Relaxed surfaces of Ac3Lu2Al3O12 (Ia-3d)

Miller indices refer to the conventional cell with roughly a = 13.1 Å. A slab's termination, or an adsorbate's site, needn't be the most stable one. Unless it was free, the lattice is the bulk crystal's, which may come from another functional.

A (100) slab with Ac6Al2O2 beyond the crystal's formula (Ac42Al38Lu24O146), relaxed in r2SCAN:
250
Lattice="13.1212 0 0 0 26.2424 0 0 0 28.9212" pbc="T T F"
Ac 12.078 17.417 8.52
O 0.735 18.925 9.135
Al 9.858 6.543 9.497
Al 9.847 19.628 9.55
Al 3.268 26.235 9.496
Ac 9.825 0.008 9.584
Ac 3.31 6.575 9.61
Ac 9.867 13.062 9.572
Ac 3.029 19.626 9.576
O 10.529 15.792 9.863
O 10.432 2.285 10.131
O 3.872 4.267 10.126
O 2.728 8.848 10.1
O 9.32 10.806 10.073
O 3.846 17.388 10.114
O 2.665 21.999 10.12
O 9.237 23.936 10.113
O 8.556 19.054 10.645
O 11.044 20.4 10.643
O 6.988 21.849 10.618
O 2.038 0.689 10.708
O 6.099 2.175 10.688
O 12.672 4.384 10.676
O 8.621 5.874 10.719
O 11.098 7.226 10.703
O 7.09 8.732 10.682
O 0.506 10.958 10.679
O 6.08 15.281 10.681
O 0.443 24.093 10.681
O 4.499 25.558 10.715
O 12.443 17.486 10.767
O 4.762 12.228 10.967
O 1.839 14.084 11.016
Ac 1.732 3.303 11.112
Ac 8.284 3.254 11.114
Ac 4.903 9.863 11.121
Ac 11.471 9.861 11.103
Ac 8.183 16.39 11.105
Ac 4.794 22.937 11.124
Al 11.539 3.132 11.236
Al 4.98 3.437 11.241
Al 1.625 9.687 11.218
Al 8.231 9.977 11.233
Lu 0.075 13 11.244
Ac 1.721 16.421 11.185
Al 4.955 16.553 11.22
Lu 13.094 19.604 11.183
Al 1.568 22.84 11.23
Ac 11.377 23.041 11.152
Al 8.117 23.105 11.218
Lu 6.471 0.153 11.267
Lu 13.05 6.398 11.29
Lu 6.67 6.73 11.294
Lu 6.539 13.239 11.317
Lu 0.065 26.11 11.267
Al 11.396 16.208 11.383
Lu 6.612 19.873 11.354
O 2.07 5.949 11.646
O 11.039 12.485 11.645
O 8.742 13.859 11.614
O 4.496 20.296 11.617
O 8.608 0.605 11.658
O 4.523 7.134 11.651
O 2.043 19.126 11.724
O 11.047 25.636 11.66
O 6.186 17.746 11.821
O 0.35 21.652 11.839
O 12.746 1.959 11.881
O 6.196 4.614 11.871
O 0.41 8.5 11.85
O 7.13 11.171 11.948
O 6.913 24.278 11.859
O 12.544 15.06 11.986
O 3.789 2.673 12.4
O 10.353 3.892 12.399
O 9.417 9.209 12.387
O 2.788 10.415 12.394
O 3.809 15.834 12.408
O 10.198 17.018 12.408
O 9.298 22.341 12.393
O 2.753 23.586 12.402
Ac 3.292 13.119 12.631
Al 9.827 0.002 12.83
Al 3.292 6.554 12.826
Ac 9.86 6.566 12.818
Al 9.866 13.134 12.827
Ac 9.86 19.685 12.835
Ac 3.265 26.237 12.822
Al 3.303 19.703 12.868
O 12.406 19.128 13.21
O 5.866 0.538 13.266
O 12.443 6.022 13.28
O 7.272 7.107 13.284
O 0.659 12.56 13.26
O 5.944 13.678 13.303
O 7.263 20.242 13.289
O 0.667 25.705 13.266
O 11.923 10.292 13.745
O 1.215 16.874 13.722
O 5.34 22.487 13.74
O 11.884 23.431 13.748
O 7.775 2.802 13.75
O 1.216 3.759 13.754
O 5.365 9.367 13.764
O 7.763 15.948 13.791
O 10.493 1.21 13.978
O 3.952 5.345 13.978
O 2.627 7.759 13.977
O 9.205 11.929 13.99
O 10.495 14.33 14.005
O 3.956 18.479 13.997
O 2.624 20.91 13.999
O 9.167 25.027 13.971
Lu 9.861 9.848 14.447
Lu 3.289 9.855 14.437
Al 0.01 11.413 14.435
Ac 0.041 14.728 14.433
Al 13.105 17.985 14.412
Ac 13.115 1.632 14.462
Al 6.555 1.694 14.451
Lu 3.28 3.28 14.461
Lu 9.841 3.28 14.461
Al 0.006 4.867 14.47
Ac 6.566 4.929 14.46
Ac 0.019 8.19 14.466
Al 6.579 8.261 14.471
Ac 6.538 11.513 14.467
Al 6.577 14.818 14.51
Lu 3.28 16.402 14.461
Lu 9.841 16.402 14.461
Ac 6.52 18.075 14.489
Ac 0.022 21.29 14.454
Al 6.551 21.39 14.486
Lu 3.272 22.948 14.484
Lu 9.821 22.955 14.474
Al 13.103 24.542 14.45
Ac 6.542 24.613 14.455
O 2.609 1.216 14.943
O 9.188 5.35 14.943
O 3.936 11.893 14.922
O 2.605 14.324 14.924
O 9.187 18.473 14.916
O 10.477 20.874 14.931
O 3.934 25.044 14.944
O 10.515 7.776 14.95
O 11.919 16.855 15.13
O 5.344 2.801 15.167
O 11.906 3.759 15.171
O 7.798 9.372 15.173
O 1.22 10.316 15.181
O 5.345 15.929 15.199
O 7.759 22.511 15.176
O 1.195 23.436 15.158
O 7.239 0.539 15.642
O 12.419 12.561 15.632
O 0.617 19.125 15.618
O 12.41 25.696 15.637
O 0.694 6.023 15.656
O 5.894 7.098 15.655
O 7.276 13.675 15.711
O 5.902 20.243 15.661
Al 3.268 0.006 16.095
Ac 3.295 6.566 16.1
Al 9.855 6.558 16.091
Al 3.258 13.1 16.053
Ac 9.822 13.118 16.086
Al 9.816 19.669 16.094
Ac 9.821 26.237 16.103
Ac 3.268 19.684 16.29
O 9.329 2.668 16.522
O 2.772 3.888 16.521
O 3.807 9.217 16.519
O 10.384 10.462 16.528
O 9.483 15.785 16.513
O 2.751 16.969 16.513
O 3.773 22.388 16.527
O 10.265 23.594 16.534
O 7.138 17.743 16.935
O 6.936 4.602 17.04
O 12.552 21.632 16.973
O 0.365 1.946 17.051
O 12.769 8.525 17.062
O 6.21 11.151 17.083
O 0.374 15.057 17.101
O 6.151 24.303 17.071
O 4.518 13.677 17.198
O 4.491 0.611 17.275
O 11.074 5.955 17.263
O 8.634 7.167 17.261
O 2.064 12.507 17.304
O 10.939 18.944 17.307
O 8.643 20.318 17.276
O 2.038 25.669 17.27
Al 8.286 16.595 17.539
Lu 6.632 0.163 17.632
Lu 13.07 12.93 17.567
Lu 0.022 19.564 17.604
Lu 13.012 26.073 17.627
Al 1.58 3.123 17.68
Al 8.143 3.429 17.685
Lu 0.089 6.408 17.655
Lu 6.495 6.693 17.654
Al 11.565 9.698 17.704
Al 4.993 9.963 17.691
Lu 6.588 13.199 17.739
Al 1.606 16.25 17.702
Ac 4.839 16.382 17.736
Lu 6.486 19.803 17.678
Al 11.451 22.826 17.689
Al 4.935 23.116 17.704
Ac 4.828 3.258 17.809
Ac 11.398 3.306 17.807
Ac 8.305 9.762 17.769
Ac 1.766 9.866 17.798
Ac 11.499 16.413 17.816
Ac 1.657 22.94 17.8
Ac 8.21 22.942 17.818
O 4.721 18.719 17.906
O 1.798 20.575 17.954
O 11.061 0.687 18.202
O 7.01 2.177 18.245
O 0.462 4.386 18.233
O 4.522 5.872 18.213
O 2.062 7.245 18.206
O 6.117 8.71 18.24
O 7.239 15.317 18.154
O 0.48 17.523 18.24
O 6.054 21.845 18.242
O 12.592 24.071 18.239
O 8.584 25.577 18.218
O 12.694 10.954 18.304
O 8.638 12.403 18.278
O 11.126 13.749 18.276
O 2.689 2.294 18.795
O 9.25 4.276 18.79
O 10.445 8.867 18.809
O 3.896 10.804 18.802
O 2.715 15.415 18.807
O 10.362 21.997 18.848
O 3.832 23.955 18.822
O 9.153 17.011 19.058
Ac 9.857 6.553 19.338
Ac 3.532 13.177 19.345
Ac 9.815 19.741 19.349
Ac 3.251 26.228 19.311
Al 9.824 0.017 19.424
Al 3.293 6.568 19.425
Al 9.835 13.175 19.372
O 5.826 13.878 19.786
Ac 7.604 15.386 20.402

A (100) slab with Ac6Al2O2 beyond the crystal's formula (Ac42Al38Lu24O146, net moment 4 μB), relaxed in r2SCAN:
250
Lattice="13.1212 0 0 0 26.2424 0 0 0 28.9212" pbc="T T F"
Ac 12.113 17.507 8.495
O 0.717 19.017 9.138
Al 9.854 6.551 9.494
Al 9.812 19.688 9.527
Al 3.266 26.238 9.495
Ac 9.823 0.011 9.588
Ac 3.309 6.576 9.601
Ac 9.858 13.068 9.607
Ac 3.026 19.637 9.575
O 10.53 15.739 9.861
O 10.428 2.292 10.128
O 3.865 4.258 10.123
O 2.733 8.864 10.096
O 9.317 10.809 10.081
O 3.85 17.392 10.117
O 2.666 22.008 10.12
O 9.235 23.941 10.109
O 6.985 21.853 10.619
O 2.032 0.687 10.707
O 6.103 2.176 10.678
O 12.667 4.382 10.677
O 8.618 5.875 10.715
O 11.099 7.23 10.703
O 7.091 8.737 10.688
O 0.494 10.958 10.665
O 6.087 15.284 10.677
O 8.558 19.044 10.652
O 11.039 20.405 10.653
O 0.433 24.095 10.671
O 4.501 25.564 10.713
O 12.458 17.483 10.75
O 4.764 12.228 10.969
O 1.841 14.065 11.022
Ac 1.733 3.31 11.114
Ac 8.282 3.261 11.116
Ac 11.467 9.847 11.108
Ac 4.898 9.857 11.125
Ac 8.193 16.398 11.098
Ac 4.793 22.94 11.125
Ac 11.372 23.036 11.148
Al 11.536 3.133 11.238
Al 4.978 3.435 11.235
Al 1.625 9.692 11.212
Al 8.228 9.978 11.242
Ac 1.726 16.408 11.166
Al 4.958 16.554 11.22
Lu 13.091 19.613 11.187
Al 1.564 22.848 11.228
Al 8.115 23.107 11.214
Lu 6.472 0.158 11.276
Lu 13.064 6.397 11.274
Lu 6.653 6.731 11.28
Lu 0.085 12.983 11.294
Lu 6.536 13.244 11.321
Lu 6.614 19.872 11.344
Lu 0.061 26.109 11.278
Al 11.406 16.201 11.359
O 8.742 13.844 11.626
O 4.496 20.297 11.615
O 8.609 0.61 11.659
O 2.072 5.941 11.67
O 4.518 7.145 11.673
O 11.041 12.487 11.651
O 2.041 19.124 11.72
O 11.043 25.636 11.66
O 0.41 8.505 11.846
O 6.19 17.744 11.825
O 0.349 21.66 11.843
O 12.739 1.957 11.881
O 6.193 4.612 11.867
O 6.915 24.284 11.856
O 7.133 11.177 11.953
O 12.548 15.049 11.975
O 3.792 2.67 12.399
O 10.349 3.893 12.399
O 9.419 9.211 12.392
O 2.779 10.419 12.398
O 3.813 15.83 12.406
O 10.211 17.002 12.4
O 9.295 22.345 12.39
O 2.748 23.593 12.4
Ac 3.306 13.122 12.641
Al 9.825 0.004 12.833
Al 3.292 6.555 12.835
Ac 9.86 6.564 12.813
Al 9.869 13.132 12.842
Ac 9.861 19.678 12.82
Ac 3.264 26.24 12.818
Al 3.301 19.701 12.863
O 12.401 19.126 13.215
O 5.868 0.543 13.27
O 12.446 6.021 13.271
O 7.269 7.107 13.276
O 0.667 12.552 13.281
O 5.941 13.68 13.305
O 7.261 20.243 13.28
O 0.664 25.703 13.269
O 11.928 10.291 13.748
O 1.213 16.87 13.722
O 5.339 22.493 13.728
O 11.881 23.432 13.749
O 7.775 2.803 13.752
O 1.216 3.754 13.753
O 5.366 9.371 13.766
O 7.765 15.947 13.784
O 10.493 1.21 13.981
O 3.954 5.345 13.988
O 2.624 7.76 13.988
O 9.211 11.926 13.999
O 10.499 14.33 14.012
O 3.955 18.477 13.992
O 2.624 20.909 13.995
O 9.163 25.03 13.973
Lu 3.291 9.855 14.441
Ac 0.042 14.734 14.444
Al 13.104 17.983 14.411
Ac 13.118 1.629 14.469
Al 6.556 1.696 14.46
Lu 3.28 3.28 14.461
Lu 9.841 3.28 14.461
Al 0.005 4.865 14.461
Ac 6.564 4.932 14.452
Ac 0.024 8.184 14.459
Al 6.581 8.261 14.464
Lu 9.865 9.846 14.454
Al 0.01 11.407 14.455
Ac 6.543 11.512 14.468
Al 6.578 14.82 14.51
Lu 3.28 16.402 14.461
Lu 9.841 16.402 14.461
Ac 6.519 18.069 14.477
Ac 0.017 21.291 14.453
Al 6.55 21.396 14.466
Lu 3.27 22.948 14.481
Lu 9.817 22.957 14.467
Al 13.101 24.542 14.457
Ac 6.537 24.619 14.462
O 2.607 1.216 14.933
O 9.189 5.351 14.941
O 10.519 7.773 14.948
O 3.936 11.894 14.926
O 2.605 14.326 14.929
O 9.183 18.473 14.909
O 10.471 20.877 14.922
O 3.936 25.043 14.933
O 11.917 16.856 15.137
O 5.345 2.807 15.168
O 11.907 3.758 15.169
O 7.801 9.371 15.172
O 1.222 10.31 15.193
O 5.348 15.933 15.199
O 7.754 22.512 15.173
O 1.194 23.432 15.156
O 12.42 12.56 15.641
O 0.62 19.123 15.617
O 5.893 20.251 15.64
O 12.413 25.696 15.646
O 7.236 0.539 15.651
O 0.693 6.018 15.652
O 5.897 7.1 15.652
O 7.281 13.677 15.706
Al 3.269 0.006 16.086
Ac 3.297 6.563 16.103
Al 9.857 6.557 16.088
Al 3.259 13.102 16.059
Ac 9.821 13.125 16.101
Al 9.813 19.671 16.079
Ac 9.822 26.239 16.108
Ac 3.254 19.681 16.28
O 9.333 2.668 16.522
O 2.769 3.89 16.522
O 3.812 9.21 16.521
O 10.387 10.458 16.531
O 9.471 15.801 16.521
O 2.747 16.973 16.515
O 3.781 22.384 16.523
O 10.263 23.592 16.529
O 7.134 17.754 16.946
O 6.943 4.604 17.04
O 12.549 21.626 16.968
O 0.368 1.949 17.054
O 12.767 8.519 17.065
O 6.211 11.143 17.078
O 0.37 15.059 17.096
O 6.15 24.298 17.075
O 4.52 13.679 17.201
O 2.043 25.658 17.248
O 4.489 0.62 17.251
O 11.073 5.95 17.262
O 8.639 7.167 17.261
O 2.064 12.506 17.307
O 10.94 18.959 17.295
O 8.641 20.316 17.27
Lu 6.618 0.164 17.648
Lu 0.089 6.403 17.645
Lu 6.499 6.694 17.644
Lu 13.068 12.931 17.577
Al 8.275 16.602 17.562
Lu 0.025 19.559 17.6
Lu 6.476 19.82 17.627
Lu 13.029 26.072 17.641
Al 1.582 3.126 17.686
Al 8.146 3.428 17.683
Al 11.566 9.696 17.707
Al 4.997 9.956 17.694
Lu 6.591 13.19 17.734
Al 1.602 16.249 17.702
Al 11.453 22.825 17.679
Al 4.936 23.111 17.709
Ac 4.828 3.25 17.807
Ac 11.4 3.299 17.805
Ac 8.31 9.767 17.773
Ac 1.768 9.863 17.796
Ac 4.835 16.395 17.755
Ac 11.489 16.405 17.823
Ac 1.662 22.946 17.797
Ac 8.215 22.956 17.813
O 4.719 18.738 17.899
O 1.796 20.575 17.952
O 11.063 0.686 18.206
O 7.014 2.178 18.244
O 0.457 4.385 18.243
O 4.528 5.874 18.214
O 2.059 7.239 18.209
O 7.224 15.32 18.171
O 0.473 17.519 18.244
O 12.591 24.066 18.234
O 8.582 25.573 18.219
O 6.127 8.708 18.25
O 12.697 10.95 18.302
O 8.643 12.398 18.268
O 11.124 13.759 18.27
O 6.066 21.845 18.256
O 2.695 2.303 18.798
O 9.254 4.269 18.793
O 10.447 8.862 18.812
O 3.895 10.795 18.801
O 2.711 15.411 18.804
O 10.365 21.994 18.84
O 3.827 23.939 18.825
O 9.152 17.064 19.06
Ac 9.859 6.549 19.333
Ac 3.534 13.166 19.346
Ac 9.824 19.735 19.314
Ac 3.252 26.227 19.32
Al 9.827 0.01 19.427
Al 3.295 6.565 19.427
Al 9.869 13.115 19.394
O 5.844 13.786 19.783
Ac 7.569 15.296 20.426
